Relaxed point defects in GaTaO4 (P2/c)

Each is one defect in a periodic cell, named by the atoms that it adds and removes. Nearby atoms may have rearranged, and its site needn't be the most stable one. Unless it was free, the lattice is the bulk crystal's, which may come from another functional.

O in place of one Ga atom (Ga15O65Ta16, charge +2, atomic moments summing to 0.8 μB), loosely relaxed in r2SCAN:
96
Lattice="9.1889 -5.5746 0.0667 -9.1889 -5.5746 -0.0667 -0.0198 -5.5746 -9.9319" pbc="T T T"
O -1.311 -14.579 -9.56
O -1.309 -8.924 -9.611
O -1.106 -6.204 -9.556
O -5.651 -11.813 -9.548
O -0.977 -11.747 -9.495
O -5.915 -9.101 -9.547
O 3.331 -8.992 -9.512
O 3.134 -11.708 -9.36
Ta -0.03 -15.744 -8.756
Ta -0.055 -10.01 -8.8
Ga -2.256 -12.989 -8.716
O 2.28 -12.452 -8.675
Ta -4.606 -10.164 -8.669
Ga 2.279 -7.46 -8.676
Ga -2.376 -7.417 -8.702
Ta 4.615 -10.008 -8.551
O 1.423 -11.705 -7.988
O 1.279 -14.672 -7.867
O -3.524 -11.777 -7.863
O 5.536 -11.747 -7.857
O -3.321 -9.003 -7.86
O 1.022 -6.237 -7.871
O 1.228 -8.991 -7.839
O 5.87 -8.923 -7.742
O -1.161 -13.293 -7.114
O -5.643 -10.582 -7.055
O -0.928 -10.558 -7.134
O -1.264 -7.72 -7.094
O -1.047 -4.93 -7.084
O 3.505 -10.53 -7
O 3.374 -7.782 -7.041
O -5.724 -7.866 -6.942
Ga -6.896 -9.266 -6.294
Ga -2.279 -9.242 -6.234
Ga 2.259 -9.246 -6.169
Ta -4.614 -6.604 -6.219
Ta 0.01 -6.576 -6.222
Ta 4.601 -6.612 -6.174
Ta -0.074 -12.133 -6.088
Ga 6.922 -9.291 -6.125
O 1.248 -13.303 -5.396
O -3.526 -10.519 -5.392
O 1.027 -10.543 -5.371
O -3.334 -7.731 -5.362
O 1.247 -7.732 -5.358
O 1.052 -4.949 -5.377
O 5.648 -10.505 -5.308
O 5.869 -7.746 -5.323
O -1.101 -11.829 -4.571
O -5.87 -8.998 -4.591
O -1.237 -9.018 -4.605
O -5.67 -6.207 -4.599
O -1.046 -6.208 -4.591
O -1.221 -3.421 -4.593
O 3.34 -8.985 -4.54
O 3.576 -6.22 -4.522
Ta -4.605 -10.128 -3.807
Ga -6.913 -7.46 -3.783
Ta 4.565 -10.175 -3.696
Ta -0.005 -10.126 -3.679
Ga 6.884 -7.568 -3.678
Ga 2.305 -7.46 -3.704
Ga -2.305 -7.439 -3.744
Ta 0.014 -4.601 -3.723
O 1.005 -11.795 -2.898
O -3.372 -9.019 -2.883
O 1.262 -8.999 -2.895
O -3.563 -6.209 -2.896
O 1.061 -6.208 -2.888
O 1.239 -3.411 -2.879
O 5.8 -8.995 -2.827
O 5.681 -6.255 -2.849
O -1.083 -10.519 -2.094
O -5.858 -7.731 -2.128
O -1.277 -7.731 -2.124
O -5.662 -4.949 -2.109
O -1.069 -4.932 -2.111
O -1.291 -2.172 -2.098
O 3.329 -7.725 -2.019
O 3.553 -4.969 -2.047
Ga -2.332 -9.241 -1.255
Ta -4.618 -6.574 -1.265
Ta 0.004 -6.604 -1.268
Ta 4.656 -6.56 -1.332
Ga -2.344 -3.718 -1.294
Ga 2.32 -3.673 -1.251
Ga 2.289 -9.264 -1.187
Ta -0.021 -1.04 -1.25
O 1.108 -7.87 -0.54
O 1.034 -10.585 -0.43
O -3.348 -7.724 -0.392
O 1.076 -4.957 -0.419
O -3.561 -4.933 -0.403
O 1.203 -2.21 -0.378
O 5.741 -7.721 -0.307
O 5.507 -4.985 -0.285

O in place of one Ga atom (Ga15O65Ta16, charge -2, atomic moments summing to 0.9 μB), loosely relaxed in r2SCAN:
96
Lattice="9.1889 -5.5746 0.0667 -9.1889 -5.5746 -0.0667 -0.0198 -5.5746 -9.9319" pbc="T T T"
O 1.453 -12.684 -9.882
O -5.837 -9.117 -9.685
O -5.646 -11.811 -9.57
O -1.248 -14.569 -9.518
O -1.098 -11.772 -9.515
O 3.642 -11.668 -9.536
O -1.306 -8.988 -9.53
O 3.338 -8.968 -9.497
O -1.077 -6.243 -9.535
Ta 0.024 -15.73 -8.674
Ga -2.321 -13.057 -8.676
Ta 4.59 -10.164 -8.691
Ta -4.654 -10.119 -8.723
Ga -2.328 -7.474 -8.702
Ga 2.305 -7.463 -8.656
Ta -0.022 -10.104 -8.605
O -3.556 -11.797 -7.861
O -3.379 -8.977 -7.865
O 1.168 -14.659 -7.757
O 5.66 -11.774 -7.812
O 0.932 -11.639 -7.788
O 5.851 -8.998 -7.789
O 1.237 -8.948 -7.793
O 1.049 -6.237 -7.825
O -5.669 -10.552 -7.086
O -1.248 -7.744 -7.052
O -1.253 -13.306 -7.046
O -1.13 -10.475 -7.006
O 3.558 -10.514 -7.006
O -5.743 -7.854 -6.952
O 3.351 -7.743 -7.009
O -1.061 -4.984 -7.037
Ga -6.89 -9.218 -6.298
Ta -4.633 -6.606 -6.286
Ta 0.019 -12.141 -6.233
Ga 2.318 -9.268 -6.17
Ga 6.903 -9.261 -6.172
Ga -2.355 -9.24 -6.201
Ta -0.008 -6.59 -6.207
Ta 4.593 -6.569 -6.169
O -3.574 -10.512 -5.379
O -3.334 -7.717 -5.368
O 1.241 -13.298 -5.332
O 1.063 -10.512 -5.349
O 5.697 -10.5 -5.307
O 1.246 -7.729 -5.322
O 5.841 -7.724 -5.305
O 1.067 -4.945 -5.345
O -1.059 -11.767 -4.556
O -5.87 -9.024 -4.56
O -1.242 -8.983 -4.557
O -5.631 -6.212 -4.607
O -1.028 -6.202 -4.553
O -1.235 -3.41 -4.575
O 3.37 -8.998 -4.535
O 3.536 -6.225 -4.522
Ga -6.879 -7.457 -3.775
Ta 0.025 -4.559 -3.764
Ta -4.604 -10.158 -3.726
Ta -0.016 -10.175 -3.733
Ta 4.641 -10.17 -3.733
Ga -2.298 -7.459 -3.739
Ga 2.297 -7.484 -3.68
Ga 6.882 -7.439 -3.664
O 1.049 -11.806 -2.865
O 1.283 -9.063 -2.889
O -3.352 -8.992 -2.893
O -3.526 -6.213 -2.906
O 1.225 -3.414 -2.853
O 5.827 -8.99 -2.823
O 1.062 -6.207 -2.823
O 5.637 -6.198 -2.837
O -5.613 -5.015 -2.163
O -1.029 -10.513 -2.07
O -5.834 -7.735 -2.119
O -1.274 -7.682 -2.089
O -1.089 -4.938 -2.103
O -1.259 -2.169 -2.096
O 3.291 -7.743 -2.018
O 3.519 -4.935 -2.039
Ga 2.379 -9.425 -1.26
Ga -2.257 -9.241 -1.254
Ta -4.564 -6.587 -1.259
Ta 4.557 -6.574 -1.169
Ta -0.082 -6.416 -1.234
Ga -2.334 -3.663 -1.231
Ga 2.298 -3.654 -1.208
Ta -0.005 -1.02 -1.218
O 0.924 -8.146 -0.613
O 1.077 -10.61 -0.382
O -3.332 -7.744 -0.401
O -3.53 -4.974 -0.423
O 5.709 -4.909 -0.379
O 0.961 -4.776 -0.393
O 1.257 -2.144 -0.364
O 5.822 -7.738 -0.347

O in place of one Ta atom (Ga16O65Ta15, charge +1, atomic moments summing to 1.7 μB), loosely relaxed in r2SCAN:
96
Lattice="9.1889 -5.5746 0.0667 -9.1889 -5.5746 -0.0667 -0.0198 -5.5746 -9.9319" pbc="T T T"
O -5.601 -11.815 -9.575
O -1.304 -9.044 -9.559
O -1.074 -11.813 -9.544
O 3.534 -11.734 -9.542
O -5.958 -8.992 -9.546
O 3.37 -8.997 -9.529
O -1.185 -6.301 -9.519
O -0.814 -14.553 -9.275
Ga 2.287 -12.924 -8.765
Ta -4.654 -10.136 -8.74
Ta -0.021 -10.127 -8.696
Ga -2.361 -7.495 -8.677
Ga 2.32 -7.501 -8.717
O 0.02 -15.24 -8.574
Ga -2.349 -12.915 -8.62
Ta 4.609 -10.141 -8.648
O 0.933 -14.502 -7.935
O 1.024 -11.79 -7.851
O -3.416 -8.993 -7.862
O 5.921 -8.994 -7.853
O 1.155 -6.309 -7.863
O 5.566 -11.806 -7.813
O -3.583 -11.729 -7.842
O 1.252 -9.043 -7.829
O -5.699 -10.515 -7.095
O -1.078 -10.541 -7.069
O -5.974 -7.762 -7.135
O -1.24 -7.809 -7.091
O -1.275 -13.296 -7.028
O 3.524 -10.52 -7.037
O 3.396 -7.777 -7.044
O -1.284 -5.122 -6.755
Ta 0.082 -6.58 -6.404
Ta 0.001 -12.119 -6.194
Ga -6.855 -9.281 -6.179
Ga -2.305 -9.261 -6.232
Ga 2.276 -9.261 -6.181
Ta -4.672 -6.597 -6.246
Ta 4.548 -6.572 -6.16
Ga 6.82 -9.224 -6.11
O 1.213 -13.332 -5.361
O -3.571 -10.503 -5.393
O -3.383 -7.719 -5.421
O 1.226 -7.735 -5.37
O 1.03 -4.918 -5.428
O 1.023 -10.521 -5.34
O 5.579 -10.539 -5.337
O 5.813 -7.717 -5.307
O -1.281 -8.994 -4.559
O -5.835 -8.942 -4.597
O -5.693 -6.203 -4.608
O -1.048 -6.189 -4.622
O -1.271 -3.392 -4.566
O -1.054 -11.77 -4.55
O 3.339 -8.984 -4.549
O 3.498 -6.18 -4.543
Ta -4.625 -10.147 -3.77
Ga -2.307 -7.441 -3.797
Ta -0.006 -4.549 -3.758
Ta -0.027 -10.137 -3.686
Ta 4.584 -10.141 -3.696
Ga 2.252 -7.46 -3.741
Ga -6.923 -7.426 -3.731
Ga 6.904 -7.448 -3.648
O 1.241 -8.968 -2.899
O -3.407 -8.939 -2.945
O -3.519 -6.205 -2.918
O 1.007 -6.201 -2.929
O 5.647 -6.178 -2.85
O 1.25 -3.417 -2.894
O 1.016 -11.755 -2.835
O 5.824 -8.977 -2.842
O -1.252 -7.767 -2.085
O -5.838 -7.712 -2.105
O 3.338 -7.719 -2.082
O -5.593 -4.964 -2.119
O -1.057 -4.944 -2.119
O 3.531 -4.93 -2.063
O -1.25 -2.153 -2.091
O -1.079 -10.487 -2.031
Ga -2.397 -9.285 -1.381
Ga 2.331 -9.235 -1.279
Ta -4.543 -6.597 -1.279
Ta -0.032 -6.552 -1.27
Ga -2.303 -3.674 -1.277
Ta 4.604 -6.573 -1.232
Ga 2.275 -3.685 -1.222
Ta -0.096 -0.999 -1.049
O 1.25 -10.689 -0.71
O -3.234 -7.778 -0.387
O 1.233 -7.732 -0.427
O 1.046 -4.977 -0.399
O -3.547 -4.947 -0.419
O 5.67 -4.941 -0.365
O 1.208 -2.25 -0.361
O 5.769 -7.769 -0.348

O in place of one Ta atom (Ga16O65Ta15, charge -1), loosely relaxed in r2SCAN:
96
Lattice="9.1889 -5.5746 0.0667 -9.1889 -5.5746 -0.0667 -0.0198 -5.5746 -9.9319" pbc="T T T"
O -5.605 -11.81 -9.581
O -1.078 -11.805 -9.53
O 3.53 -11.74 -9.54
O -5.936 -8.989 -9.546
O -1.305 -9.044 -9.54
O 3.366 -8.996 -9.532
O -1.189 -6.334 -9.545
O -0.857 -14.534 -9.32
Ga 2.284 -12.941 -8.76
Ta -4.646 -10.141 -8.746
Ta -0.022 -10.137 -8.694
Ga -2.358 -7.485 -8.677
Ga 2.31 -7.485 -8.712
O -0.005 -15.244 -8.642
Ga -2.344 -12.93 -8.622
Ta 4.596 -10.144 -8.644
O 0.902 -14.503 -7.973
O 1.03 -11.789 -7.856
O -3.413 -8.994 -7.858
O 5.899 -8.99 -7.852
O 5.561 -11.806 -7.807
O -3.579 -11.736 -7.845
O 1.255 -9.039 -7.847
O 1.148 -6.332 -7.833
O -5.696 -10.515 -7.099
O -1.079 -10.532 -7.071
O -5.97 -7.767 -7.133
O -1.268 -7.787 -7.073
O -1.288 -13.279 -7.034
O 3.518 -10.507 -7.03
O 3.399 -7.767 -7.045
O -1.161 -5.003 -6.899
Ta -0.005 -6.464 -6.416
Ta -0.006 -12.128 -6.206
Ga -6.86 -9.291 -6.186
Ga -2.292 -9.253 -6.22
Ga 2.236 -9.204 -6.177
Ta -4.673 -6.593 -6.242
Ga 6.883 -9.281 -6.142
Ta 4.573 -6.587 -6.148
O 1.217 -13.34 -5.394
O -3.573 -10.504 -5.395
O 1.024 -10.517 -5.369
O -3.388 -7.716 -5.407
O 1.213 -7.704 -5.373
O 1.064 -4.917 -5.382
O 5.588 -10.544 -5.337
O 5.821 -7.742 -5.312
O -1.085 -11.776 -4.602
O -5.832 -8.954 -4.6
O -1.28 -9.03 -4.557
O -5.694 -6.216 -4.606
O -1.264 -3.41 -4.56
O 3.336 -8.991 -4.545
O -1.021 -6.216 -4.532
O 3.517 -6.197 -4.536
Ta -4.621 -10.154 -3.764
Ga -2.251 -7.454 -3.789
Ga 2.22 -7.469 -3.75
Ta -0.033 -4.614 -3.762
Ta 0.003 -10.194 -3.689
Ta 4.581 -10.147 -3.695
Ga -6.967 -7.453 -3.739
Ga 6.944 -7.46 -3.631
O 0.986 -11.793 -2.929
O -3.398 -8.951 -2.936
O 1.235 -8.988 -2.894
O -3.518 -6.218 -2.919
O 1.051 -6.207 -2.858
O 1.25 -3.454 -2.899
O 5.825 -8.991 -2.842
O 5.641 -6.194 -2.849
O -1.094 -10.484 -2.063
O -1.247 -7.775 -2.054
O -5.833 -7.714 -2.119
O 3.337 -7.744 -2.077
O -5.61 -4.972 -2.121
O -1.056 -4.947 -2.087
O 3.537 -4.929 -2.059
O -1.239 -2.128 -2.08
Ga -2.386 -9.29 -1.362
Ta -4.546 -6.593 -1.285
Ga -2.261 -3.625 -1.28
Ga 2.278 -9.291 -1.245
Ta -0.018 -6.557 -1.25
Ta 4.583 -6.589 -1.24
Ga 2.255 -3.676 -1.235
Ta -0.012 -0.878 -1.03
O 1.149 -10.592 -0.555
O -3.244 -7.774 -0.391
O 1.256 -7.711 -0.42
O 1.045 -4.962 -0.387
O -3.543 -4.939 -0.426
O 5.669 -4.94 -0.359
O 1.237 -2.218 -0.377
O 5.761 -7.767 -0.344

O in place of one Ta atom (Ga16O65Ta15, charge -3), loosely relaxed in r2SCAN:
96
Lattice="9.1889 -5.5746 0.0667 -9.1889 -5.5746 -0.0667 -0.0198 -5.5746 -9.9319" pbc="T T T"
O -5.615 -11.803 -9.589
O -5.92 -9.014 -9.555
O -1.313 -9.038 -9.56
O -1.205 -6.351 -9.557
O -1.075 -11.798 -9.529
O 3.506 -11.802 -9.52
O 3.347 -9.018 -9.527
O -1.267 -14.547 -9.443
Ga 2.245 -13.068 -8.683
Ga -2.357 -12.976 -8.679
Ta -4.638 -10.148 -8.74
Ta -0.026 -10.103 -8.676
Ga -2.358 -7.494 -8.679
Ga 2.313 -7.472 -8.717
Ta 4.572 -10.181 -8.641
O -0.526 -15.11 -8.535
O -3.582 -11.759 -7.868
O 1.09 -11.662 -7.903
O -3.374 -9.019 -7.862
O 1.258 -8.99 -7.856
O 5.602 -11.789 -7.807
O 5.809 -8.993 -7.823
O 1.151 -6.304 -7.845
O 1.129 -14.113 -7.553
O -1.043 -10.56 -7.08
O -5.675 -10.506 -7.097
O -1.24 -7.799 -7.08
O -5.781 -7.718 -7.086
O -1.369 -13.25 -7.034
O 3.528 -10.5 -7.013
O 3.384 -7.748 -7.041
O -1.229 -5.031 -6.93
Ta 0.005 -6.442 -6.429
Ta 0.116 -12.306 -6.345
Ga -6.925 -9.244 -6.271
Ga -2.25 -9.283 -6.216
Ga 2.236 -9.214 -6.191
Ga 6.876 -9.248 -6.16
Ta -4.597 -6.57 -6.2
Ta 4.575 -6.58 -6.154
O 1.068 -10.56 -5.424
O -3.554 -10.519 -5.395
O -3.33 -7.727 -5.387
O 1.209 -7.707 -5.395
O 1.052 -4.932 -5.378
O 5.622 -10.499 -5.314
O 5.811 -7.73 -5.29
O 1.277 -13.295 -5.227
O -1.009 -11.829 -4.683
O -1.254 -9.056 -4.563
O -5.831 -8.997 -4.622
O 3.337 -8.988 -4.556
O -5.642 -6.211 -4.575
O -1.243 -3.414 -4.59
O -1.016 -6.221 -4.54
O 3.515 -6.211 -4.54
Ta 0.037 -10.285 -3.77
Ta -4.622 -10.158 -3.768
Ga -2.217 -7.483 -3.774
Ga 2.198 -7.49 -3.757
Ta -0.025 -4.617 -3.761
Ta 4.583 -10.127 -3.689
Ga -6.922 -7.454 -3.699
Ga 6.997 -7.434 -3.656
O 1.02 -11.803 -2.911
O -3.377 -8.984 -2.93
O 1.226 -9.021 -2.932
O -3.508 -6.217 -2.922
O 1.052 -6.222 -2.859
O 5.634 -6.216 -2.851
O 1.258 -3.487 -2.873
O 5.836 -8.991 -2.843
O -1.087 -10.526 -2.125
O -1.248 -7.765 -2.055
O -5.823 -7.724 -2.116
O 3.32 -7.748 -2.083
O -5.619 -4.953 -2.126
O -1.062 -4.953 -2.097
O 3.532 -4.938 -2.056
O -1.226 -2.133 -2.103
Ga -2.327 -9.324 -1.346
Ta -4.54 -6.569 -1.299
Ga -2.242 -3.601 -1.301
Ga 2.237 -9.285 -1.247
Ta -0.008 -6.561 -1.232
Ta 4.565 -6.595 -1.231
Ga 2.249 -3.678 -1.219
Ta 0.01 -0.827 -1.022
O 1.128 -10.572 -0.55
O -3.305 -7.764 -0.431
O 5.756 -7.773 -0.353
O 1.215 -7.743 -0.407
O 1.032 -4.956 -0.397
O 5.649 -4.952 -0.368
O -3.54 -4.937 -0.434
O 1.242 -2.206 -0.377

O in place of one Ta atom (Ga16O65Ta15, charge -5), loosely relaxed in r2SCAN:
96
Lattice="9.1889 -5.5746 0.0667 -9.1889 -5.5746 -0.0667 -0.0198 -5.5746 -9.9319" pbc="T T T"
O -5.659 -11.786 -9.582
O -1.321 -8.984 -9.551
O 3.538 -11.79 -9.517
O -1.157 -11.642 -9.464
O 3.325 -9.052 -9.542
O -5.893 -9.006 -9.522
O -1.218 -6.286 -9.544
Ga -2.268 -13.088 -8.737
Ga 2.284 -13.029 -8.669
Ta -4.635 -10.187 -8.73
Ta 4.604 -10.172 -8.668
Ta -0.022 -10.072 -8.702
Ga -2.339 -7.476 -8.677
Ga 2.322 -7.516 -8.732
O 0.571 -15.023 -8.369
O -3.565 -11.816 -7.879
O 1.08 -11.685 -7.9
O -3.375 -9.045 -7.868
O 5.879 -9.021 -7.867
O 5.599 -11.79 -7.816
O 1.292 -9.028 -7.841
O 1.174 -6.402 -7.845
O 1.194 -14.109 -7.465
O -1.304 -13.315 -7.057
O -1.025 -10.57 -7.074
O -5.669 -10.526 -7.073
O -1.231 -7.82 -7.099
O -5.769 -7.711 -7.071
O 3.544 -10.488 -7.023
O 3.425 -7.781 -7.047
O -1.259 -5.081 -6.883
Ta -0.022 -6.385 -6.462
Ta 0.093 -12.268 -6.313
Ga -2.239 -9.3 -6.256
Ga -6.891 -9.284 -6.172
Ga 6.939 -9.274 -6.156
Ga 2.219 -9.191 -6.169
Ta 4.599 -6.604 -6.162
Ta -4.62 -6.528 -6.205
O 1.073 -10.556 -5.398
O -3.552 -10.525 -5.405
O -3.353 -7.728 -5.429
O 1.202 -7.715 -5.372
O 5.607 -10.481 -5.308
O 5.841 -7.748 -5.301
O 1.056 -4.955 -5.332
O 1.288 -13.279 -5.236
O -1.037 -11.841 -4.675
O -1.279 -9.096 -4.608
O -5.818 -8.999 -4.582
O 3.327 -8.98 -4.551
O -5.664 -6.207 -4.575
O -1.028 -6.238 -4.563
O 3.522 -6.231 -4.543
O -1.234 -3.468 -4.536
Ga -2.274 -7.468 -3.866
Ta 0.012 -10.265 -3.757
Ta -4.596 -10.188 -3.76
Ta 4.566 -10.109 -3.686
Ga -6.966 -7.473 -3.69
Ga 2.143 -7.461 -3.731
Ga 7.011 -7.483 -3.653
Ta -0.052 -4.745 -3.668
O -3.569 -6.212 -2.951
O 0.978 -11.82 -2.927
O -3.397 -9 -2.925
O 1.209 -9.03 -2.896
O 5.645 -6.232 -2.858
O 1.241 -3.52 -2.877
O 5.827 -8.988 -2.832
O 0.978 -6.285 -2.772
O -1.295 -7.728 -2.318
O -1.106 -10.54 -2.139
O -5.885 -7.727 -2.111
O 3.337 -7.745 -2.093
O 3.524 -4.956 -2.061
O -5.655 -4.907 -2.13
O -1.24 -2.153 -2.081
O -1.117 -5.017 -2.036
Ga -2.271 -9.24 -1.313
Ta -4.609 -6.552 -1.327
Ga -2.254 -3.638 -1.278
Ga 2.217 -9.261 -1.189
Ta 4.576 -6.598 -1.24
Ga 2.197 -3.747 -1.224
Ta -0.195 -6.79 -1.08
Ta -0.012 -0.843 -1.016
O 1.156 -10.633 -0.608
O -3.484 -7.727 -0.435
O 1.339 -7.683 -0.405
O 0.98 -5.008 -0.381
O -3.569 -4.921 -0.443
O 5.652 -4.933 -0.388
O 1.202 -2.256 -0.371
O 5.757 -7.761 -0.347
O -1.154 -8.434 -0.055

O in place of one Ta atom (Ga16O65Ta15, charge +2, atomic moments summing to 2.5 μB), loosely relaxed in r2SCAN:
96
Lattice="9.1889 -5.5746 0.0667 -9.1889 -5.5746 -0.0667 -0.0198 -5.5746 -9.9319" pbc="T T T"
O -5.652 -11.792 -9.597
O -5.959 -8.998 -9.551
O -1.303 -9.025 -9.557
O -1.067 -11.802 -9.527
O 3.553 -11.723 -9.539
O 3.362 -8.986 -9.544
O -1.216 -6.306 -9.488
O -0.795 -14.533 -9.293
Ga 2.303 -12.914 -8.764
Ta -4.662 -10.144 -8.743
Ta -0.036 -10.128 -8.689
Ta 4.604 -10.123 -8.654
Ga -2.397 -7.509 -8.672
Ga 2.314 -7.504 -8.7
O 0.027 -15.226 -8.591
Ga -2.347 -12.904 -8.62
O 0.94 -14.491 -7.948
O -3.6 -11.729 -7.852
O -3.428 -8.994 -7.858
O 5.933 -8.991 -7.854
O 1.034 -11.783 -7.843
O 5.592 -11.776 -7.797
O 1.241 -9.037 -7.828
O 1.146 -6.339 -7.826
O -5.962 -7.764 -7.152
O -5.713 -10.529 -7.101
O -1.283 -7.764 -7.072
O -1.279 -13.274 -7.02
O -1.079 -10.527 -7.044
O 3.529 -10.517 -7.045
O 3.404 -7.787 -7.045
O -1.159 -4.99 -6.832
Ta 0.082 -6.609 -6.366
Ta -4.667 -6.604 -6.252
Ta 0.016 -12.125 -6.214
Ga -6.885 -9.294 -6.227
Ga -2.331 -9.255 -6.232
Ga 2.297 -9.259 -6.19
Ta 4.543 -6.567 -6.16
Ga 6.795 -9.21 -6.104
O 0.954 -4.906 -5.48
O 1.223 -13.344 -5.399
O -3.562 -10.514 -5.394
O -3.392 -7.724 -5.403
O 1.036 -10.508 -5.345
O 5.587 -10.545 -5.338
O 1.232 -7.756 -5.344
O 5.815 -7.705 -5.301
O -5.844 -8.983 -4.636
O -1.285 -8.997 -4.568
O -5.692 -6.218 -4.616
O -1.018 -6.233 -4.553
O -1.288 -3.4 -4.563
O -0.992 -11.783 -4.484
O 3.349 -8.986 -4.546
O 3.501 -6.178 -4.543
Ta -4.609 -10.145 -3.766
Ga -6.888 -7.522 -3.79
Ga -2.294 -7.422 -3.779
Ta 4.577 -10.157 -3.695
Ta -0.011 -10.092 -3.739
Ga 2.277 -7.453 -3.727
Ta -0.067 -4.601 -3.75
Ga 6.893 -7.466 -3.647
O 0.979 -11.844 -2.93
O 1.266 -8.996 -2.883
O -3.378 -8.946 -2.94
O -3.535 -6.211 -2.904
O 1.04 -6.205 -2.887
O 5.669 -6.169 -2.852
O 1.236 -3.457 -2.917
O 5.812 -8.994 -2.838
O -1.233 -7.78 -2.055
O -5.846 -7.731 -2.134
O 3.361 -7.713 -2.086
O -5.629 -4.985 -2.122
O -1.075 -4.949 -2.098
O 3.548 -4.928 -2.067
O -1.275 -2.155 -2.084
O -0.992 -10.472 -1.98
Ga -2.377 -9.269 -1.361
Ga 2.37 -9.216 -1.279
Ta -4.56 -6.617 -1.276
Ta -0.01 -6.551 -1.255
Ga -2.33 -3.696 -1.264
Ta 4.616 -6.559 -1.233
Ga 2.264 -3.682 -1.247
Ta -0.172 -1.013 -1.021
O 1.157 -10.63 -0.718
O -3.245 -7.77 -0.379
O 1.257 -7.722 -0.421
O -3.563 -4.963 -0.419
O 1.039 -4.942 -0.388
O 5.69 -4.935 -0.364
O 1.227 -2.167 -0.38
O 5.757 -7.78 -0.348

O in place of one Ta atom (Ga16O65Ta15, charge -2, atomic moments summing to 0.9 μB), loosely relaxed in r2SCAN:
96
Lattice="9.1889 -5.5746 0.0667 -9.1889 -5.5746 -0.0667 -0.0198 -5.5746 -9.9319" pbc="T T T"
O -5.601 -11.816 -9.583
O -5.913 -9.001 -9.559
O -1.077 -11.774 -9.526
O 3.52 -11.757 -9.535
O -1.309 -9.031 -9.542
O 3.364 -9.001 -9.531
O -1.19 -6.32 -9.544
O -0.91 -14.432 -9.376
Ga 2.262 -12.976 -8.752
O -0.008 -15.175 -8.666
Ta -4.634 -10.148 -8.747
Ta -0.024 -10.116 -8.691
Ga -2.351 -7.479 -8.682
Ga 2.302 -7.477 -8.704
Ga -2.312 -12.974 -8.633
Ta 4.586 -10.149 -8.639
O 0.932 -14.409 -7.945
O -3.567 -11.758 -7.852
O 1.031 -11.762 -7.86
O -3.411 -9.001 -7.856
O 5.556 -11.813 -7.804
O 1.26 -9.028 -7.844
O 5.875 -9.001 -7.836
O 1.145 -6.32 -7.835
O -5.694 -10.515 -7.105
O -1.075 -10.529 -7.07
O -5.964 -7.763 -7.13
O -1.269 -7.798 -7.079
O -1.311 -13.271 -7.009
O 3.513 -10.513 -7.024
O 3.401 -7.764 -7.042
O -1.197 -5.037 -6.848
Ta -0.033 -6.439 -6.427
Ta -0.01 -12.137 -6.218
Ga -6.897 -9.29 -6.228
Ga -2.284 -9.252 -6.218
Ga 2.229 -9.195 -6.172
Ta -4.671 -6.601 -6.231
Ta 4.581 -6.588 -6.152
Ga 6.885 -9.287 -6.139
O 1.214 -13.339 -5.391
O -3.568 -10.506 -5.397
O 1.029 -10.519 -5.377
O -3.384 -7.719 -5.398
O 1.217 -7.702 -5.373
O 1.059 -4.918 -5.377
O 5.579 -10.55 -5.331
O 5.811 -7.746 -5.3
O -1.088 -11.78 -4.612
O -5.838 -8.968 -4.617
O -1.278 -9.041 -4.557
O -5.696 -6.224 -4.601
O 3.338 -8.997 -4.547
O -1.011 -6.232 -4.496
O 3.523 -6.196 -4.539
O -1.266 -3.415 -4.549
Ta -4.62 -10.146 -3.766
Ga -2.244 -7.471 -3.774
Ga 2.214 -7.463 -3.759
Ta -0.042 -4.631 -3.754
Ta 0.013 -10.21 -3.7
Ta 4.581 -10.145 -3.694
Ga -6.972 -7.471 -3.748
Ga 6.947 -7.458 -3.627
O 0.982 -11.806 -2.956
O -3.392 -8.964 -2.921
O 1.239 -8.993 -2.905
O -3.518 -6.225 -2.919
O 1.25 -3.466 -2.896
O 5.824 -8.997 -2.84
O 1.061 -6.208 -2.843
O 5.636 -6.194 -2.849
O -1.091 -10.49 -2.072
O -1.242 -7.773 -2.052
O -5.834 -7.719 -2.123
O 3.349 -7.747 -2.089
O -5.604 -4.98 -2.122
O -1.057 -4.947 -2.076
O 3.535 -4.93 -2.059
O -1.246 -2.126 -2.079
Ga -2.351 -9.294 -1.331
Ta -4.543 -6.603 -1.289
Ga -2.256 -3.62 -1.282
Ga 2.278 -9.29 -1.249
Ta -0.014 -6.561 -1.239
Ta 4.581 -6.589 -1.238
Ga 2.251 -3.676 -1.234
Ta 0.004 -0.861 -1.022
O 1.171 -10.612 -0.603
O -3.245 -7.775 -0.391
O 1.281 -7.699 -0.443
O 1.045 -4.956 -0.383
O -3.539 -4.945 -0.43
O 5.666 -4.94 -0.354
O 1.239 -2.224 -0.372
O 5.759 -7.764 -0.346
